Relaxed point defects in HfSnPt (F-43m)

Each is one defect in a periodic cell, named by the atoms that it adds and removes. Nearby atoms may have rearranged, and its site needn't be the most stable one. Unless it was free, the lattice is the bulk crystal's, which may come from another functional.

One Sn vacancy (Hf20Pt20Sn19), relaxed in r2SCAN:
59
Lattice="-3.1722 6.3443 9.5165 6.3443 12.6886 12.6886 6.3443 0 -19.0329" pbc="T T T"
Sn 6.342 3.149 -12.68
Pt 4.762 4.763 -11.099
Sn 3.172 3.171 -9.514
Sn 6.359 6.349 -9.517
Pt 4.738 7.938 -7.95
Hf 3.184 3.172 -6.344
Sn 3.177 6.35 -6.328
Hf 6.344 6.423 -6.344
Hf 9.5 9.519 -6.344
Pt 1.59 1.582 -4.762
Pt 4.764 4.766 -4.763
Pt 7.95 7.938 -4.738
Sn 3.174 3.173 -3.172
Hf 3.171 6.342 -3.169
Sn 6.329 6.349 -3.172
Hf 6.344 9.514 -3.189
Sn 6.361 12.683 -3.177
Hf 9.52 12.691 -3.171
Pt 1.585 4.756 -1.589
Pt 4.759 7.924 -1.573
Pt 7.931 11.1 -1.583
Pt 11.099 14.277 -1.585
Sn 3.156 6.338 0.005
Hf 3.172 9.517 0.012
Sn 6.342 9.517 0
Hf 6.345 12.686 -0.003
Sn 9.516 12.689 0
Hf 9.516 15.866 0
Pt 1.591 7.923 1.592
Pt 4.752 11.11 1.591
Pt 7.934 14.277 1.585
Hf 0.017 3.174 3.172
Sn 0 6.339 3.157
Hf 3.172 6.265 3.172
Sn 3.172 9.516 3.172
Hf 6.332 9.516 3.172
Sn 6.339 12.695 3.156
Hf 9.513 12.691 3.171
Pt 1.566 4.751 4.778
Pt 4.753 7.923 4.752
Pt 7.944 17.453 4.758
Hf 0.013 6.327 6.329
Hf 3.172 9.517 6.332
Hf 6.329 12.706 6.331
Sn 6.353 15.884 6.347
Pt 1.586 7.924 7.917
Pt 4.755 11.107 7.926
Hf -3.157 6.361 9.53
Hf 0 9.514 9.533
Sn 3.175 9.493 9.508
Hf 3.159 12.672 9.532
Sn 6.344 12.689 9.516
Hf 6.344 15.856 9.516
Pt 1.606 11.095 11.083
Pt 4.754 14.27 11.106
Sn 3.172 12.683 12.703
Sn 6.336 15.884 12.686
Pt 4.745 17.453 14.275
Sn 3.172 15.86 15.859
